Relaxed surfaces of HfAgF7 (P21)

Miller indices refer to the conventional cell with roughly a = 5.5 Å, b = 5.0 Å, c = 8.3 Å, beta = 99.4°. A slab's termination, or an adsorbate's site, needn't be the most stable one. Unless it was free, the lattice is the bulk crystal's, which may come from another functional.

A (100) slab (6 Ag, 42 F and 6 Hf atoms), relaxed in r2SCAN+rVV10 with the first 22 atoms held:
54
Lattice="5.0351 0 0 0 8.3119 0 0 0 31.3968" pbc="T T F"
F 0.901 8.284 12.456
F 2.972 3.241 12.959
F 0.455 5.974 12.979
F 3.419 0.931 13.481
F 0.718 2.317 13.781
Ag 3.988 6.707 13.948
F 4.331 4.216 14.491
Hf 3.872 2.306 14.785
F 2.295 7.24 14.793
F 0.044 0.638 15.439
F 2.342 3.584 15.706
F 4.859 6.535 15.69
F 2.562 1.169 15.958
F 4.813 2.879 16.604
Hf 1.354 7.814 16.612
F 1.814 5.903 16.906
Ag 1.471 3.413 17.449
F 3.235 7.802 17.616
F 0.901 0.876 17.915
F 2.972 4.145 18.418
F 0.455 6.878 18.438
F 3.419 1.835 18.94
F 3.11 5.238 7.363
F 3.233 2.082 7.867
F 3.82 7.725 8.071
Ag 4.633 5.875 8.221
F 0.194 4.115 8.462
F 0.694 1.132 8.732
F 1.301 6.498 9.09
Hf 3.918 1.095 9.294
F 2.532 2.578 10.302
F 2.413 0.067 10.384
F 4.608 7.547 10.454
F 4.856 1.99 11.017
F 1.283 4.897 11.096
Hf 1.302 6.865 11.164
Ag 1.507 2.464 11.958
F 3.075 6.511 12.227
F 0.557 3.608 19.17
Ag 4.025 7.655 19.439
Hf 3.82 3.254 20.233
F 3.8 5.222 20.301
F 2.338 8.13 20.38
F 2.09 2.572 20.943
F 4.93 1.74 21.013
F 0.014 7.542 21.095
Hf 1.401 0.713 22.103
F 3.818 3.621 22.307
F 3.212 0.676 22.665
F 2.711 6.005 22.935
Ag 2.116 4.245 23.176
F 1.302 2.394 23.326
F 0.715 8.037 23.53
F 0.592 4.881 24.034

A (001) slab (4 Ag, 28 F and 4 Hf atoms), relaxed in r2SCAN+rVV10:
36
Lattice="5.0351 0 0 0 5.5332 0 0 0 30.1302" pbc="T T F"
F 4.424 4.913 7.524
F 2.911 3.317 8.128
F 2.388 0.596 8.244
Ag 1.486 2.222 8.83
F 4.833 1.269 9.21
F 0.74 3.945 9.351
Hf 3.871 4.927 9.398
F 3.408 3.377 10.494
F 2.484 0.325 10.682
F 4.998 5.29 11.222
F 0.899 2.227 11.38
Hf 1.342 0.682 12.486
F 3.232 1.673 12.619
F 2.32 4.346 12.719
Ag 3.99 3.396 13.143
F 4.889 5.06 13.636
F 0.429 2.298 13.734
F 1.837 0.661 14.407
F 4.355 3.514 15.723
F 2.947 1.877 16.396
F 2.371 4.649 16.495
Ag 1.472 0.779 16.987
F 4.838 5.363 17.412
F 0.714 2.503 17.511
Hf 3.86 3.494 17.645
F 3.417 1.949 18.75
F 2.481 4.419 18.908
F 5.002 3.85 19.448
F 0.891 0.799 19.636
Hf 1.353 4.782 20.733
F 3.257 0.23 20.779
F 2.315 2.907 20.921
Ag 4.004 1.953 21.3
F 4.906 3.58 21.886
F 0.394 0.859 22.002
F 1.906 4.796 22.606

A (101) slab (6 Ag, 42 F and 6 Hf atoms), relaxed in r2SCAN+rVV10 with the first 22 atoms held:
54
Lattice="5.0351 0 0 0 10.7111 0 0 0 28.9256" pbc="T T F"
F 0.901 1.106 12.148
F 0.718 3.799 12.092
F 3.419 2.453 12.541
F 3.235 10.472 12.597
Hf 3.872 4.301 12.963
F 1.814 8.476 12.953
F 2.342 5.87 13.104
F 0.455 10.096 13.775
Ag 3.988 0.509 14.236
F 4.813 5.721 14.235
F 0.044 3.199 14.375
F 2.562 3.92 14.551
F 2.295 1.398 14.69
Ag 1.471 6.61 14.69
F 2.972 7.734 15.151
F 4.859 1.249 15.822
Hf 1.354 2.819 15.963
F 4.331 9.354 15.972
F 0.718 7.358 16.328
F 0.901 4.666 16.384
F 3.235 3.321 16.833
F 3.419 6.013 16.778
F 4.808 1.558 7.366
F 3.079 10.069 7.912
F 3.043 6.552 8.725
Hf 3.854 0.817 8.82
F 2.427 2.422 8.831
F 0.486 6.722 9.536
F 0.2 10.465 9.809
F 4.823 2.344 9.97
Ag 3.926 7.585 10.004
F 2.581 0.471 10.406
F 2.28 8.677 10.377
Ag 1.51 3.104 10.458
F 2.993 4.233 10.906
F 4.791 8.679 11.461
Hf 1.362 9.948 11.72
F 4.37 5.799 11.763
F 1.852 1.321 17.163
Hf 3.879 7.883 17.206
F 2.274 9.151 17.465
F 0.476 2.886 18.019
Ag 4.028 4.015 18.467
F 0.063 6.648 18.52
F 4.798 9.154 18.549
Ag 1.409 10.246 18.922
F 2.306 4.776 18.956
F 2.717 7.365 19.116
F 3.004 0.398 19.389
F 4.945 4.697 20.095
Hf 1.337 6.302 20.106
F 0.526 0.568 20.2
F 0.562 7.761 21.013
F 2.291 5.561 21.56

A (001) slab (6 Ag, 42 F and 6 Hf atoms), relaxed in r2SCAN+rVV10 with the first 20 atoms held:
54
Lattice="5.0351 0 0 0 5.5332 0 0 0 38.3305" pbc="T T F"
F 1.814 0.65 14.43
F 4.331 3.526 15.7
F 2.972 1.855 16.412
F 2.342 4.621 16.522
Ag 1.471 0.779 16.976
F 4.813 5.392 17.364
F 0.718 2.514 17.457
Hf 3.872 3.504 17.633
F 3.419 1.993 18.776
F 2.562 4.475 18.946
F 0.044 3.877 19.385
F 0.901 0.825 19.554
Hf 1.354 4.847 20.698
F 3.235 0.304 20.873
F 2.295 2.959 20.966
Ag 3.988 2.039 21.355
F 4.859 3.73 21.808
F 0.455 0.963 21.919
F 1.814 4.826 22.63
F 4.331 2.168 23.901
F 4.424 4.913 7.533
F 2.913 3.315 8.139
F 2.387 0.593 8.253
Ag 1.487 2.221 8.839
F 4.832 1.27 9.217
F 0.74 3.943 9.36
Hf 3.871 4.927 9.407
F 3.409 3.378 10.506
F 2.49 0.329 10.693
F 5.004 5.291 11.228
F 0.898 2.226 11.389
Hf 1.34 0.683 12.498
F 3.224 1.669 12.646
F 2.316 4.347 12.728
Ag 3.987 3.398 13.151
F 4.88 5.065 13.637
F 0.43 2.302 13.74
F 2.947 0.516 24.59
F 2.363 3.286 24.693
Ag 1.469 4.953 25.179
F 4.834 4.005 25.602
F 0.707 1.149 25.685
Hf 3.857 2.135 25.833
F 3.416 0.592 26.942
F 2.486 3.06 27.102
F 5.007 2.489 27.637
F 0.891 4.973 27.824
Hf 1.354 3.424 28.923
F 3.257 4.408 28.97
F 2.314 1.548 29.113
Ag 4.004 0.597 29.492
F 4.904 2.225 30.078
F 0.395 5.036 30.192
F 1.906 3.438 30.798
